Relaxed structures from a DFT study of atomic I adsorbed on Al-terminated Al3Ta(110)

They can include metastable forms and reference structures, such as a clean host or a free molecule. Learned potentials proposed many of the starting structures, and made any amorphous part.

A slab (Al66ITa18), relaxed in rev-vdW-DF2 with the first 48 atoms held:
85
Lattice="10.8783 0 0 -2.7196 12.8247 0 0 0 25" pbc="T T F"
Al 1.36 2.138 6
Al 4.079 2.138 6
Al 6.799 2.138 6
Al 9.518 2.138 6
Al -1.36 6.412 6
Al 1.36 6.412 6
Al 4.079 6.412 6
Al 6.799 6.412 6
Al -1.36 10.687 6
Al 1.36 10.687 6
Al 4.079 10.687 6
Al 6.799 10.687 6
Al 0 0 7.36
Ta 2.72 0 7.36
Al 5.439 0 7.36
Ta 8.159 0 7.36
Ta 0 4.275 7.36
Al 2.72 4.275 7.36
Ta 5.439 4.275 7.36
Al 8.159 4.275 7.36
Al 0 8.55 7.36
Ta 2.72 8.55 7.36
Al 5.439 8.55 7.36
Ta 8.159 8.55 7.36
Al 1.36 2.138 8.72
Al 4.079 2.138 8.72
Al 6.799 2.138 8.72
Al 9.518 2.138 8.72
Al -1.36 6.412 8.72
Al 1.36 6.412 8.72
Al 4.079 6.412 8.72
Al 6.799 6.412 8.72
Al -1.36 10.687 8.72
Al 1.36 10.687 8.72
Al 4.079 10.687 8.72
Al 6.799 10.687 8.72
Ta 0 0 10.079
Al 2.72 0 10.079
Ta 5.439 0 10.079
Al 8.159 0 10.079
Al 0 4.275 10.079
Ta 2.72 4.275 10.079
Al 5.439 4.275 10.079
Ta 8.159 4.275 10.079
Ta 0 8.55 10.079
Al 2.72 8.55 10.079
Ta 5.439 8.55 10.079
Al 8.159 8.55 10.079
Al 1.358 2.134 11.414
Al 4.081 2.134 11.414
Al 6.799 2.139 11.411
Al 9.518 2.14 11.412
Al -1.36 6.415 11.414
Al 1.359 6.414 11.415
Al 4.08 6.41 11.411
Al 6.797 6.411 11.413
Al -1.357 10.685 11.421
Al 1.357 10.685 11.42
Al 4.076 10.686 11.414
Al 6.802 10.686 11.413
Ta 8.161 0.005 12.789
Ta -0.002 4.282 12.797
Ta 5.441 4.274 12.789
Ta 2.723 8.553 12.78
Ta 8.156 8.555 12.781
Ta -0.001 12.808 12.757
Al 2.72 4.273 13.009
Al 8.158 4.281 13.002
Al 5.439 8.549 12.997
Al 0.001 8.582 12.975
Al -2.714 12.814 13.014
Al 2.715 12.813 13.015
Al 6.791 2.136 14.049
Al 9.525 2.139 14.049
Al 4.077 6.419 14.048
Al 6.799 6.42 14.049
Al 1.375 2.122 14.053
Al 4.067 2.119 14.052
Al -1.358 6.427 14.055
Al 1.362 6.427 14.055
Al -1.374 10.689 14.143
Al 1.375 10.689 14.143
Al 4.089 10.676 14.052
Al 6.791 10.676 14.052
I 0.002 10.415 16.578
